Relaxed surfaces of Li14MgAu (Amm2)

Miller indices refer to the conventional cell with roughly a = 9.8 Å, b = 5.8 Å, c = 10.5 Å. A slab's termination, or an adsorbate's site, needn't be the most stable one. Unless it was free, the lattice is the bulk crystal's, which may come from another functional.

A (100) slab with N added as an adsorbate (1 Au, 14 Li, 1 Mg and 1 N atoms), relaxed in RPBE with the first 8 atoms held:
17
Lattice="5.943 0 0 2.9715 5.3515 0 0 0 21.8639" pbc="T T F"
Li 2.972 0.014 5.878
Li 4.46 2.714 5.954
Li 7.426 2.714 5.954
Li 5.943 0.065 6.212
Li 2.972 1.676 8.272
Li 4.496 4.351 8.487
Li 7.39 4.351 8.487
Li 5.943 1.79 8.607
Au 5.943 3.652 10.57
Li 1.554 0.643 10.837
Li 4.389 0.643 10.837
Mg 2.972 3.341 11.058
Li 5.943 2.28 12.765
N 2.972 3.362 13.069
Li 4.359 4.515 13.405
Li 7.527 4.515 13.405
Li 2.972 1.68 13.729

A (100) slab with N added as an adsorbate (1 Au, 14 Li, 1 Mg and 1 N atoms), relaxed in RPBE with the first 8 atoms held:
17
Lattice="5.943 0 0 2.9715 5.3515 0 0 0 21.8639" pbc="T T F"
Li 2.972 1.717 5.774
Li 4.497 4.395 6.213
Li 7.389 4.395 6.213
Li 5.943 1.801 6.388
Li 1.529 0.677 8.501
Li 4.414 0.677 8.501
Mg 2.972 3.355 8.501
Au 5.943 3.504 8.501
Li 6.542 2.073 10.545
Li 4.647 4.311 10.702
Li 7.684 4.652 11.251
Li 3.413 1.493 11.867
N 4.299 0.096 13.027
Li 5.979 1.039 13.017
Li 5.685 4.388 13.262
Li 2.3 3.947 13.682
Li 3.749 1.282 14.39

A (102) slab with N added as an adsorbate (2 Au, 28 Li, 2 Mg and 1 N atoms), relaxed in RPBE with the first 16 atoms held:
33
Lattice="5.943 0 0 2.9715 11.2592 0 0 0 22.0327" pbc="T T F"
Li 1.544 0.983 6.045
Li 4.398 0.983 6.045
Li 5.941 3.646 6.228
Li 2.971 3.77 6.232
Li 4.502 9.392 6.302
Li 7.39 9.392 6.301
Li 4.476 6.411 6.495
Li 7.406 6.41 6.495
Au 5.943 11.111 8.131
Mg 2.972 11.04 8.262
Li 1.525 2.345 8.515
Li 4.418 2.345 8.515
Li 2.972 7.962 8.508
Li 5.943 8.311 8.567
Li 5.943 5.1 8.837
Li 2.972 5.058 8.914
Li 4.49 9.818 10.587
Li 7.456 9.857 10.569
Li 3.109 1.11 10.794
Li 7.244 6.912 10.853
Li 6.109 1.362 11.048
Li 4.241 6.835 10.983
Li 4.609 4.005 11.282
Li 2.073 3.988 11.454
Au 2.943 8.594 12.515
N 3.466 4.208 12.924
Mg 5.904 8.354 12.935
Li 7.521 10.868 13.231
Li 4.444 11.065 13.242
Li 2.484 5.877 13.291
Li 4.563 2.64 13.369
Li 4.981 5.315 13.457
Li 2.083 3.065 13.708

A (102) slab with N added as an adsorbate (2 Au, 28 Li, 2 Mg and 1 N atoms), relaxed in RPBE with the first 16 atoms held:
33
Lattice="5.943 0 0 2.9715 11.2592 0 0 0 22.0327" pbc="T T F"
Li 5.942 2.437 5.917
Li 2.97 2.648 6.092
Li 2.967 6.1 6.108
Li 5.939 5.332 6.272
Li 4.422 10.976 6.289
Li 7.464 10.973 6.289
Mg 5.941 8.382 6.551
Au 2.975 8.671 6.949
Li 1.513 3.813 8.314
Li 4.43 3.813 8.314
Li 5.943 1.262 8.562
Li 4.418 6.879 8.568
Li 7.468 6.879 8.568
Li 2.972 1.021 8.821
Li 4.414 9.767 8.914
Li 7.472 9.767 8.914
Li 3.306 4.951 10.84
Li 5.678 8.317 10.865
Li 1.657 2.349 11.025
Li 4.585 2.268 11.008
Li 6.329 5.775 11.21
Li 2.268 7.737 11.313
Mg 3.149 10.897 11.253
Au 6.094 11.079 11.3
N 6.382 7.51 12.5
Li 4.879 8.979 13.012
Li 4.867 6.448 13.129
Li 7.322 9.152 13.086
Li 6.116 3.491 13.273
Li 1.703 0.767 13.443
Li 4.558 0.832 13.43
Li 3.16 3.694 13.461
Li 7.571 6.414 13.529

A (102) slab with N added as an adsorbate (2 Au, 28 Li, 2 Mg and 1 N atoms), relaxed in RPBE with the first 16 atoms held:
33
Lattice="5.943 0 0 2.9715 11.2592 0 0 0 22.0327" pbc="T T F"
Li 5.942 2.437 5.917
Li 2.97 2.648 6.092
Li 2.967 6.1 6.108
Li 5.939 5.332 6.272
Li 4.422 10.976 6.289
Li 7.464 10.973 6.289
Mg 5.941 8.382 6.551
Au 2.975 8.671 6.949
Li 1.513 3.813 8.314
Li 4.43 3.813 8.314
Li 5.943 1.262 8.562
Li 4.418 6.879 8.568
Li 7.468 6.879 8.568
Li 2.972 1.021 8.821
Li 4.414 9.767 8.914
Li 7.472 9.767 8.914
Li 5.943 5.119 10.661
Li 2.972 4.976 10.798
Li 1.555 2.257 11.008
Li 4.383 2.253 11.008
Li 2.968 7.861 10.997
Li 5.939 8.25 11.032
Au 5.947 10.989 11.094
Mg 2.972 10.907 11.346
Li 4.481 6.368 13.089
Li 7.395 6.365 13.09
Li 5.939 3.662 13.197
Li 2.968 3.631 13.387
Li 4.337 9.441 13.38
Li 7.548 9.438 13.379
N 2.969 10.758 13.377
Li 1.378 0.793 13.564
Li 4.558 0.79 13.56

A (102) slab with N added as an adsorbate (2 Au, 28 Li, 2 Mg and 1 N atoms), relaxed in RPBE with the first 16 atoms held:
33
Lattice="5.943 0 0 2.9715 11.2592 0 0 0 22.0327" pbc="T T F"
Li 5.942 2.437 5.917
Li 2.97 2.648 6.092
Li 2.967 6.1 6.108
Li 5.939 5.332 6.272
Li 4.422 10.976 6.289
Li 7.464 10.973 6.289
Mg 5.941 8.382 6.551
Au 2.975 8.671 6.949
Li 1.513 3.813 8.314
Li 4.43 3.813 8.314
Li 5.943 1.262 8.562
Li 4.418 6.879 8.568
Li 7.468 6.879 8.568
Li 2.972 1.021 8.821
Li 4.414 9.767 8.914
Li 7.472 9.767 8.914
Li 5.944 5.226 10.667
Li 2.973 5.011 10.796
Li 5.94 8.181 10.908
Li 2.969 8.011 11.007
Li 1.432 2.293 11.114
Li 4.516 2.293 11.121
Au 5.946 10.847 11.257
Mg 2.972 11.126 11.261
N 5.948 1.655 12.34
Li 5.955 3.408 13.075
Li 4.492 6.362 13.069
Li 7.409 6.362 13.076
Li 4.531 9.334 13.154
Li 7.338 9.334 13.152
Li 1.501 0.984 13.331
Li 4.462 0.981 13.341
Li 2.986 3.798 13.518

A (111) slab (3 Au, 42 Li and 3 Mg atoms), relaxed in r2SCAN+rVV10 with the first 16 atoms held:
48
Lattice="6.0901 0 0 2.7787 11.0585 0 0 0 26.6012" pbc="T T F"
Li 1.789 0.102 11.692
Mg 4.818 0.077 11.74
Li 6.456 2.52 12.104
Li 3.383 2.718 12.237
Li 7.81 8.227 12.269
Li 4.918 8.364 12.387
Li 1.88 5.163 12.59
Li 5.003 5.157 12.602
Li 3.126 9.934 14.045
Au 6.403 9.905 14.101
Li 2.139 1.134 14.383
Li 5.032 1.309 14.428
Li 3.383 6.853 14.392
Li 6.456 7.075 14.478
Li 3.589 3.955 14.907
Li 6.689 3.955 14.909
Li 3.997 2.509 6.773
Li 5.904 5.143 7.246
Mg 0.985 2.417 7.536
Li 4.695 10.629 7.517
Li 7.588 7.928 7.604
Li 2.796 5.067 7.792
Li 4.517 7.653 7.893
Li 7.854 11 7.882
Li 3.088 1.275 9.472
Li 4.918 3.508 9.612
Au 0.324 1.133 9.772
Li 6.175 9.278 9.792
Li 3.157 9.432 9.859
Li 1.709 3.705 10.014
Li 6.434 6.347 10.017
Li 3.413 6.428 10.37
Mg 4.91 8.943 16.132
Li 7.84 8.952 16.177
Li 1.953 5.896 16.789
Li 4.889 5.923 16.839
Li 0.588 0.432 16.906
Li 3.61 0.39 16.884
Li 5.227 3.015 17.3
Li 2.2 3.078 17.399
Au 3.287 7.87 17.942
Li 6.609 7.492 18.503
Li 7.99 9.936 19.018
Li 4.795 9.746 19.054
Li 3.427 5.655 19.334
Li 6.499 4.531 19.38
Li 0.802 1.524 19.571
Li 3.841 1.975 19.619

A (102) slab (3 Au, 42 Li and 3 Mg atoms), relaxed in r2SCAN+rVV10 with the first 16 atoms held:
48
Lattice="5.8177 0 0 2.9088 11.1711 0 0 0 26.6751" pbc="T T F"
Li 2.909 5.102 11.857
Li 5.818 5.162 11.966
Li 2.909 7.968 12.242
Li 5.818 8.41 12.189
Li 1.491 2.392 12.251
Li 4.327 2.392 12.251
Mg 2.909 11.008 12.444
Au 5.818 11.115 12.64
Li 4.388 6.42 14.271
Li 7.247 6.42 14.271
Li 2.909 3.875 14.476
Li 4.4 9.463 14.487
Li 7.235 9.463 14.487
Li 1.51 1.113 14.782
Li 4.308 1.113 14.782
Li 5.818 3.592 14.818
Li 5.826 2.509 7.098
Li 2.917 2.853 7.264
Li 2.904 6.475 7.287
Li 5.813 5.439 7.375
Li 4.322 10.942 7.547
Li 7.32 10.94 7.544
Mg 5.818 8.443 7.96
Au 2.911 8.798 8.444
Li 1.461 3.994 9.482
Li 4.366 3.99 9.487
Li 5.82 1.362 9.706
Li 4.318 6.9 9.841
Li 7.316 6.903 9.843
Li 2.91 1.211 9.98
Li 4.396 9.889 10.261
Li 7.242 9.89 10.259
Li 2.908 7.852 16.6
Li 5.817 7.61 16.737
Li 1.407 4.945 16.948
Li 4.408 4.946 16.947
Li 5.818 10.502 16.917
Li 2.908 10.932 16.876
Mg 2.91 2.367 17.094
Au 5.819 2.426 17.374
Li 4.346 9.037 19.021
Li 7.288 9.039 19.019
Li 1.417 0.8 19.109
Li 4.406 0.802 19.11
Li 2.909 6.288 19.114
Li 1.405 3.594 19.338
Li 4.414 3.596 19.336
Li 5.818 6.368 19.396

A (100) slab (2 Au, 28 Li and 2 Mg atoms), relaxed in r2SCAN+rVV10 with the first 16 atoms held:
32
Lattice="5.8177 0 0 2.9088 5.3505 0 0 0 31.6014" pbc="T T F"
Li 1.51 0.609 12.063
Li 4.308 0.609 12.063
Mg 2.909 3.296 12.063
Au 5.818 3.52 12.063
Li 5.818 1.828 14.222
Li 4.4 4.35 14.398
Li 7.235 4.35 14.398
Li 2.909 1.663 14.635
Li 5.818 0.076 16.966
Li 4.388 2.702 16.966
Li 7.247 2.702 16.966
Li 5.818 5.302 16.966
Li 2.909 1.663 19.298
Li 4.4 4.35 19.535
Li 7.235 4.35 19.535
Li 5.818 1.828 19.711
Li 2.909 0.144 6.931
Li 4.368 2.857 7.206
Li 7.268 2.857 7.206
Li 5.818 0.219 7.589
Li 2.909 1.631 9.412
Li 4.427 4.342 9.739
Li 7.209 4.342 9.739
Li 5.818 1.862 9.982
Au 5.818 3.548 21.83
Li 1.525 0.604 21.863
Li 4.292 0.604 21.863
Mg 2.909 3.268 21.911
Li 5.818 1.862 23.819
Li 4.404 4.419 24.113
Li 7.231 4.419 24.113
Li 2.909 1.742 24.683

A (322) slab (6 Au, 84 Li and 6 Mg atoms), relaxed in r2SCAN+rVV10 with the first 32 atoms held:
96
Lattice="6.0901 0 0 2.246 24.8953 0 0 0 25.6078" pbc="T T F"
Li 3.057 7.704 11.232
Li 6.157 7.703 11.233
Li 4.126 20.187 11.187
Li 7.249 20.179 11.198
Li 2.85 10.647 11.253
Mg 1.506 1.319 11.438
Li 4.568 1.352 11.396
Li 5.923 10.85 11.378
Li 3.966 23.258 11.429
Li 2.593 13.74 11.472
Au 5.871 13.701 11.522
Li 7.164 23.371 11.57
Li 3.145 3.655 12.241
Li 4.385 15.899 12.216
Li 7.278 16.063 12.292
Li 6.162 3.826 12.408
Li 1.691 6.157 13.211
Li 4.659 6.166 13.2
Li 2.845 18.577 13.247
Li 5.835 18.578 13.245
Li 5.629 21.521 13.266
Li 4.499 9.236 13.442
Li 1.256 12.226 13.409
Li 2.612 21.724 13.391
Mg 4.285 12.193 13.451
Au 2.559 24.575 13.536
Li 5.372 24.614 13.485
Li 1.606 9.35 13.583
Li 4.918 1.878 14.229
Li 1.72 2.042 14.305
Li 5.923 14.529 14.254
Li 2.85 14.699 14.421
Li 6.063 10.03 6.76
Li 5.634 13.322 7.005
Li 2.462 14.765 6.977
Li 4.058 22.937 7.046
Li 7.092 23.164 7.027
Li 2.989 11.285 7.177
Li 5.522 16.637 7.167
Li 4.532 1.43 7.341
Li 1.617 1.313 7.387
Li 1.192 4.202 7.369
Mg 4.149 4.31 7.722
Li 2.951 7.218 7.85
Li 6.941 19.553 7.75
Li 3.736 19.119 8.059
Li 5.941 6.886 8.204
Au 1.908 17.095 8.159
Li 1.436 9.329 9.159
Li 4.516 9.499 9.153
Li 2.535 21.685 9.216
Li 2.385 24.573 9.198
Li 1.207 12.261 9.254
Li 3.857 15.479 9.298
Li 5.61 21.807 9.316
Li 5.431 24.765 9.293
Au 2.895 2.615 9.382
Li 5.997 2.772 9.446
Li 4.402 12.617 9.531
Mg 6.831 15.098 9.477
Li 5.843 17.902 9.945
Li 1.71 5.091 10.053
Li 4.612 5.28 10.33
Li 2.677 17.795 10.421
Mg 7.143 23.201 15.341
Li 3.325 4.429 15.37
Li 6.152 7.466 15.405
Li 3.145 7.703 15.435
Li 7.42 17.046 15.411
Li 3.996 23.179 15.388
Li 6.33 4.431 15.468
Li 5.837 10.646 15.467
Au 3.082 10.651 15.463
Li 4.435 17.038 15.547
Li 4.218 20.072 15.504
Li 7.146 20.109 15.536
Li 1.537 12.76 16.157
Li 4.535 12.965 16.234
Li 0.33 0.61 16.302
Li 3.343 0.679 16.411
Au 5.537 21.875 16.994
Mg 1.518 9.338 17.282
Li 4.538 9.212 17.419
Li 6.049 15.312 17.47
Li 2.757 21.392 17.497
Li 1.863 2.988 17.634
Li 4.663 6.046 17.627
Li 1.619 6.208 17.611
Li 2.964 14.995 17.641
Li 4.926 2.867 17.666
Li 2.653 18.198 17.704
Li 5.67 19.429 17.958
Li 3.126 11.664 18.162
Li 7.028 23.657 18.295
Li 4.137 23.815 18.291
Li 6.176 12.059 18.568

A (411) slab (5 Au, 70 Li and 5 Mg atoms), relaxed in r2SCAN+rVV10 with the first 28 atoms held:
80
Lattice="6.0901 0 0 -1.0653 22.6749 0 0 0 25.1617" pbc="T T F"
Li 0.724 16.512 10.668
Mg 3.752 16.463 10.691
Li 0.067 4.208 11.131
Li 3.057 4.21 11.131
Li 3.852 20.333 11.229
Li 0.655 20.446 11.37
Li 1.187 9.21 11.581
Li 4.385 9.249 11.757
Au 2.559 14.063 11.843
Li 5.372 14.12 11.815
Li 1.691 1.945 12.217
Li 4.659 1.958 12.211
Li -0.699 18.2 12.448
Li 2.85 6.837 12.456
Li -0.167 6.964 12.658
Li 2.318 18.279 12.673
Mg 0.973 11.855 12.902
Li 4.035 11.903 12.879
Li -0.787 22.276 13.341
Li 2.313 22.275 13.342
Li 1.073 15.725 13.44
Li 3.966 15.838 13.581
Li 4.499 4.602 13.791
Li 1.606 4.641 13.968
Li 2.593 9.512 14.026
Au -0.219 9.454 14.053
Li 0.815 20.024 14.422
Li 3.937 20.011 14.428
Li 0.006 0.882 6.998
Li -0.47 13.194 7.173
Li 0.785 18.347 7.21
Li 2.607 5.961 7.637
Li 2.522 11.898 7.631
Li 3.917 18.559 7.559
Li 2.448 15.543 7.688
Li 5.58 5.078 8
Li 2.927 21.435 8.14
Li -0.118 8.521 8.189
Li -0.636 16.078 8.298
Au 2.152 0.598 8.398
Mg -0.095 20.853 8.538
Li 4.189 2.35 8.945
Li 1.415 3.015 8.871
Li 2.921 9.037 9.023
Li 3.974 13.768 9.508
Li 2.037 18.733 9.611
Li -0.402 11.211 9.735
Li 1.085 13.832 9.663
Au -0.712 18.505 9.681
Li 1.295 6.589 10.015
Li 4.401 6.68 10.036
Li 0.173 0.531 10.11
Li 2.636 11.596 10.537
Li 3.196 0.079 10.568
Li 2.613 13.648 14.705
Li 0.043 2.167 14.806
Li 3.174 2.311 14.876
Li -0.464 13.648 15.135
Li 1.308 7.368 15.238
Mg 4.328 7.414 15.209
Li -0.24 17.448 15.296
Li 2.753 17.541 15.519
Li 4.411 10.961 15.572
Li 1.177 11.095 15.699
Li -0.217 5.022 16.044
Au 3.155 5.017 16.108
Li 3.577 22.506 16.186
Li 0.519 22.622 16.168
Li 1.245 15.303 16.908
Li 4.295 15.483 17.036
Li -0.132 9.013 17.113
Li 4.98 19.517 17.1
Li 1.932 19.805 17.07
Mg 1.605 3.097 17.188
Li 4.571 3.003 17.431
Li 2.889 9.266 17.484
Li 2.915 12.618 17.466
Li 1.588 6.178 17.878
Li -0.17 12.331 17.969
Li 4.487 6.227 18.065

A (113) slab (4 Au, 56 Li and 4 Mg atoms), relaxed in r2SCAN+rVV10 with the first 23 atoms held:
64
Lattice="10.2362 0 0 4.9596 10.2671 0 0 0 25.9281" pbc="T T F"
Li 5.633 6.645 10.915
Li 10.747 6.661 10.863
Li 11.618 3.794 11.438
Li 8.943 8.922 11.446
Li 6.549 3.582 11.529
Li 14.035 9.139 11.544
Li 2.239 1.16 12.048
Au 7.433 1.093 12.267
Li 3.089 6.226 12.266
Li 8.225 6.203 12.34
Li 9.076 3.332 12.927
Li 3.983 3.567 12.969
Li 11.618 8.7 12.959
Li 6.549 8.824 13.155
Mg 4.836 0.699 13.537
Li 9.902 0.693 13.555
Li 10.91 5.745 13.819
Li 5.787 5.761 13.767
Li 6.659 2.893 14.342
Li 3.983 8.021 14.35
Li 1.589 2.681 14.433
Li 9.076 8.239 14.448
Li 7.516 0.26 14.952
Li 3.502 5.748 6.958
Li 1.555 0.515 7.306
Mg 3.869 2.698 7.833
Li 9.872 2.629 7.868
Li 5.649 7.735 7.87
Li 10.992 7.774 7.898
Li 13.75 9.828 8.238
Li 6.271 4.729 8.403
Li 11.647 4.622 8.724
Li 8.905 10.09 8.706
Li 6.93 1.932 9.062
Li 8.227 7.119 9.228
Au 1.886 1.996 9.449
Li 13.352 7.175 9.45
Li 8.88 4.407 10.035
Li 6.296 9.614 9.983
Li 3.886 4.396 10.063
Li 11.541 9.683 10.341
Mg 9.587 1.563 10.592
Li 4.541 1.672 10.678
Au 2.694 0.21 15.18
Li 8.341 5.193 15.215
Li 3.478 5.223 15.496
Li 6.73 7.679 15.827
Li 4.187 2.345 16.015
Li 11.918 7.583 16.171
Mg 5.201 10.125 16.21
Li 8.915 2.367 16.336
Li 10.887 4.698 16.416
Li 10.194 9.883 16.426
Li 6.14 4.76 17.086
Au 12.976 9.769 17.235
Li 1.67 2.162 17.375
Li 9.202 6.881 17.473
Li 4.3 7.684 17.706
Li 7.717 9.671 17.75
Li 6.668 1.573 18.048
Li 2.575 5.066 18.436
Li 9.267 3.967 18.719
Li 9.552 0.493 19.006
Li 11.576 8.525 18.958

A (111) slab (3 Au, 42 Li and 3 Mg atoms), relaxed in r2SCAN+rVV10 with the first 16 atoms held:
48
Lattice="6.0901 0 0 2.7787 11.0585 0 0 0 26.4752" pbc="T T F"
Li 3.126 9.934 11.692
Au 6.403 9.905 11.749
Li 2.139 1.134 12.031
Li 3.383 6.853 12.04
Li 5.032 1.309 12.075
Li 6.456 7.075 12.126
Li 3.589 3.955 12.555
Li 6.689 3.955 12.557
Mg 4.818 8.773 13.921
Li 7.879 8.798 13.873
Li 3.677 0.158 14.284
Li 0.604 0.356 14.418
Li 5.032 5.864 14.45
Li 2.139 6.001 14.567
Li 2.224 2.794 14.783
Li 5.191 2.801 14.77
Li 3.148 0.909 7.087
Li 3.164 9.799 7.253
Li 6.221 8.986 7.416
Li 5.045 3.371 7.472
Li 1.863 3.572 7.468
Au 0.534 1.286 7.846
Li 3.447 6.562 7.826
Li 6.461 6.161 7.884
Li 4.706 10.957 9.515
Mg 7.625 11.046 9.463
Li 3.362 2.605 9.746
Li 7.874 8.183 9.815
Li 6.476 2.617 9.951
Li 4.977 8.256 9.964
Li 1.926 5.19 10.118
Li 4.95 5.168 10.106
Li 6.384 7.672 16.143
Au 3.591 7.687 16.157
Li 6.657 4.471 16.619
Li 3.661 4.638 16.601
Li 8.142 9.921 16.633
Li 5.01 10.087 16.674
Li 3.82 1.616 17.125
Li 0.736 1.621 17.181
Mg 2.049 6.54 18.094
Li 5.034 6.505 18.199
Li 3.584 8.966 18.742
Li 2.131 3.644 19.026
Li 5.175 3.61 19.087
Li 6.626 9.002 19.08
Li 2.349 0.627 19.477
Li 5.415 0.582 19.458

A (122) slab (5 Au, 70 Li and 5 Mg atoms), relaxed in r2SCAN+rVV10 with the first 20 atoms held:
80
Lattice="6.0901 0 0 2.7787 20.2679 0 0 0 26.6225" pbc="T T F"
Li 3.383 9.612 12.01
Li 6.456 9.848 12.044
Li 7.81 19.966 12.106
Li 4.918 20.125 12.19
Li 5.003 17.048 13.117
Li 7.97 17.051 13.104
Li 3.589 6.903 13.16
Li 6.689 6.902 13.161
Li 6.456 14.367 13.221
Li 2.139 4.036 13.279
Li 5.032 4.216 13.284
Li 3.383 14.589 13.307
Li 1.789 11.917 13.361
Mg 4.818 11.904 13.413
Au 3.625 1.743 13.516
Li 0.347 1.759 13.454
Li 3.383 19.101 14.483
Li 6.456 19.337 14.517
Li 5.032 9.187 14.579
Li 2.139 9.347 14.663
Li 1.478 1.754 7.003
Li 4.722 1.805 7.266
Li 4.552 18.794 7.679
Li 7.64 18.76 7.708
Li 6.394 8.521 7.856
Li 3.828 12.962 7.994
Li 5.746 15.963 8.002
Li 4.806 5.231 8.082
Li 1.527 5.45 8.055
Li 3.378 8.316 8.082
Li 2.695 15.877 8.353
Mg 6.871 13.216 8.753
Li 2.857 3.183 8.859
Au 6.275 3.155 8.88
Li 3.274 0.295 9.436
Li 0.281 0.498 9.427
Li 1.793 10.546 9.588
Li 4.999 10.728 9.674
Li 1.832 7.615 10.388
Li 5.002 7.656 10.387
Li 6.444 17.703 10.351
Li 3.457 17.842 10.483
Li 4.875 14.763 10.595
Li 6.451 4.977 10.752
Li 3.399 5.199 10.77
Li 7.771 15.031 10.867
Li 3.105 12.574 10.954
Li 1.686 2.412 11.111
Mg 4.718 2.432 11.051
Au 6.379 12.459 11.259
Li 5.015 1.292 15.647
Li 6.701 16.316 15.579
Mg 2.123 1.294 15.664
Li 2.086 6.481 15.702
Li 5.165 6.48 15.739
Li 6.458 11.273 15.744
Au 3.64 11.275 15.754
Li 2.166 13.605 15.772
Li 3.62 3.83 15.91
Li 5.082 13.708 15.884
Li 3.537 16.425 15.991
Li 6.611 3.811 16.055
Li 3.658 8.927 17.114
Li 7.823 18.941 17.185
Li 6.718 8.763 17.287
Li 4.58 19.161 17.361
Au 0.378 1.149 17.641
Mg 2.153 11.513 17.951
Li 5.111 11.485 18.088
Li 5.707 16.693 18.119
Li 3.589 5.939 18.206
Li 3.757 0.772 18.307
Li 6.655 5.923 18.27
Li 6.892 14.167 18.35
Li 3.771 14.232 18.366
Li 1.961 3.03 18.472
Li 5.149 3.196 18.554
Li 2.749 17.047 19.074
Li 3.143 20.185 19.814
Li 6.128 18.637 20.134

A (103) slab (7 Au, 98 Li and 7 Mg atoms), relaxed in r2SCAN+rVV10 with the first 41 atoms held:
112
Lattice="5.8177 0 0 0 31.305 0 0 0 27.5353" pbc="T T F"
Li 0 25.773 11.494
Li 1.399 10.303 11.995
Li 4.418 10.303 11.995
Li 0 13.08 12.106
Li 2.909 28.507 12.188
Li 0 28.951 12.202
Li 1.479 15.626 12.286
Li 4.338 15.626 12.286
Li 2.909 12.749 12.402
Mg 2.909 0.177 12.843
Li 1.418 2.731 13.036
Li 4.4 2.731 13.036
Li 1.491 18.603 12.956
Li 4.327 18.603 12.956
Au 0 0.253 13.054
Li 0 5.47 13.053
Li 2.909 5.513 13.17
Li 1.51 21.348 13.671
Li 4.308 21.348 13.671
Li 2.909 24.125 13.782
Li 0 8.246 13.864
Li 2.909 8.691 13.878
Li 1.43 26.671 13.962
Li 4.388 26.671 13.962
Li 0 23.793 14.078
Mg 0 11.221 14.52
Li 1.418 29.648 14.632
Li 4.4 29.648 14.632
Au 2.909 11.298 14.73
Li 1.491 13.776 14.712
Li 4.327 13.776 14.712
Li 2.909 16.515 14.729
Li 0 16.557 14.846
Li 1.399 1.087 15.347
Li 4.418 1.087 15.347
Li 0 3.864 15.458
Li 2.909 19.291 15.54
Li 1.479 6.411 15.638
Li 4.338 6.411 15.638
Li 0 19.735 15.554
Li 2.909 3.533 15.754
Li 2.909 27.997 6.978
Li 0 26.563 7.087
Li 2.909 3.541 7.906
Li 1.499 0.756 7.974
Li 4.319 0.756 7.974
Mg 0 29.527 8.044
Li 0 3.775 8.2
Li 0 22.202 8.515
Au 2.909 29.873 8.639
Li 2.909 6.356 8.662
Li 0 7.271 8.652
Li 1.515 24.769 8.916
Li 4.302 24.769 8.916
Li 2.909 21.324 9.234
Mg 2.909 9.264 9.523
Li 1.404 11.818 9.611
Li 4.414 11.818 9.611
Li 1.52 27.681 9.61
Li 4.298 27.681 9.61
Li 0 14.608 9.655
Li 2.909 14.737 9.946
Au 0 9.497 9.995
Li 2.909 2.024 10.318
Li 0 17.436 10.382
Li 2.909 18.201 10.409
Li 1.452 4.649 10.544
Li 4.366 4.649 10.544
Li 1.408 30.658 10.547
Li 4.409 30.658 10.547
Li 0 1.836 10.65
Mg 0 20.39 11.058
Li 1.41 7.492 11.257
Li 4.407 7.492 11.257
Li 1.489 22.96 11.255
Li 4.329 22.96 11.255
Li 2.909 25.687 11.448
Au 2.909 20.526 11.633
Mg 2.909 22.264 16.153
Li 1.502 9.319 16.254
Li 4.315 9.319 16.254
Au 0 22.28 16.432
Li 1.409 24.848 16.382
Li 4.409 24.848 16.382
Li 2.909 27.821 16.526
Li 0 27.541 16.62
Li 1.512 12.003 16.933
Li 4.306 12.003 16.933
Li 0 14.699 17.188
Li 2.909 14.833 17.166
Li 0 30.394 17.233
Li 1.438 17.488 17.344
Li 4.38 17.488 17.344
Li 2.909 30.878 17.298
Mg 0 2.08 17.835
Li 1.499 4.659 17.947
Li 4.319 4.659 17.947
Li 1.414 20.415 17.92
Li 4.404 20.415 17.92
Li 0 7.328 18.096
Au 2.909 2.216 18.187
Li 2.909 7.392 18.291
Li 1.403 23.171 18.546
Li 4.415 23.171 18.546
Li 2.909 25.904 18.737
Li 0 25.939 19.044
Li 1.473 28.69 19.123
Li 4.345 28.69 19.123
Li 1.494 0.357 19.674
Li 4.324 0.357 19.674
Li 1.483 3.176 20.187
Li 4.335 3.176 20.187

A (012) slab (6 Au, 84 Li and 6 Mg atoms), relaxed in r2SCAN+rVV10 with the first 35 atoms held:
96
Lattice="9.8064 0 0 0 15.808 0 0 0 25.7685" pbc="T T F"
Au 4.903 1.9 10.732
Li 0 3.505 11.098
Li 0 11.446 11.132
Li 2.331 5.297 11.335
Li 7.475 5.297 11.335
Li 4.903 7.041 11.506
Li 2.744 13.09 11.456
Li 7.062 13.09 11.456
Li 4.903 15.026 11.581
Li 0 0.693 12.044
Li 0 8.513 12.136
Li 2.568 2.381 12.303
Li 7.238 2.381 12.303
Li 2.568 10.339 12.353
Li 7.238 10.339 12.353
Mg 4.903 4.192 12.537
Au 4.903 11.945 12.701
Li 0 5.683 13.101
Li 0 13.55 13.067
Li 2.331 15.342 13.304
Li 7.475 15.342 13.304
Li 2.744 7.327 13.425
Li 7.062 7.327 13.425
Li 4.903 1.278 13.476
Li 4.903 9.263 13.55
Li 0 10.738 14.014
Li 0 2.75 14.105
Li 2.568 4.576 14.322
Li 7.238 4.576 14.322
Li 2.568 12.426 14.272
Li 7.238 12.426 14.272
Mg 4.903 14.237 14.506
Au 4.903 6.182 14.67
Li 0 7.787 15.036
Li 0 15.728 15.07
Li 0 7.464 7.032
Li 0 14.957 7.029
Li 2.237 1.32 7.1
Li 7.57 1.32 7.1
Li 4.903 11.739 7.289
Li 4.903 3.191 7.361
Li 0 11.772 7.452
Li 3.246 8.946 7.638
Li 6.56 8.946 7.638
Li 0 3.968 7.899
Li 2.852 5.93 8.11
Li 6.954 5.93 8.11
Li 2.67 14.002 8.128
Li 7.136 14.002 8.128
Mg 4.903 0.304 8.563
Au 4.903 7.47 9.049
Li 0 1.241 9.108
Li 0 9.278 9.172
Li 2.32 11.23 9.267
Li 7.487 11.23 9.267
Li 2.739 2.952 9.473
Li 7.068 2.952 9.473
Li 4.903 4.841 9.747
Li 0 6.304 9.782
Li 4.903 12.939 9.788
Li 0 14.028 9.882
Li 2.499 8.078 10.249
Li 7.307 8.078 10.249
Li 2.53 0.202 10.311
Li 7.276 0.202 10.311
Mg 4.903 10.012 10.407
Li 4.903 11.412 15.281
Li 4.903 3.733 15.467
Li 2.746 1.63 15.629
Li 7.061 1.63 15.629
Li 2.384 9.71 15.565
Li 7.423 9.71 15.565
Li 0 4.815 15.977
Li 0 12.684 15.971
Mg 4.903 8.301 16.238
Li 2.471 14.576 16.219
Li 7.336 14.576 16.219
Li 2.499 6.653 16.257
Li 7.308 6.653 16.257
Au 4.903 0.142 16.577
Li 0 1.692 17.322
Li 0 9.874 17.337
Li 4.903 5.615 17.549
Au 4.903 10.582 17.583
Li 2.525 11.82 17.649
Li 7.281 11.82 17.649
Li 4.903 13.451 17.57
Li 2.198 3.929 17.709
Li 7.609 3.929 17.709
Mg 4.903 2.459 17.9
Li 0 6.814 18.121
Li 0 14.399 18.209
Li 3.042 0.22 18.478
Li 6.765 0.22 18.478
Li 3.136 8.824 18.539
Li 6.671 8.824 18.539
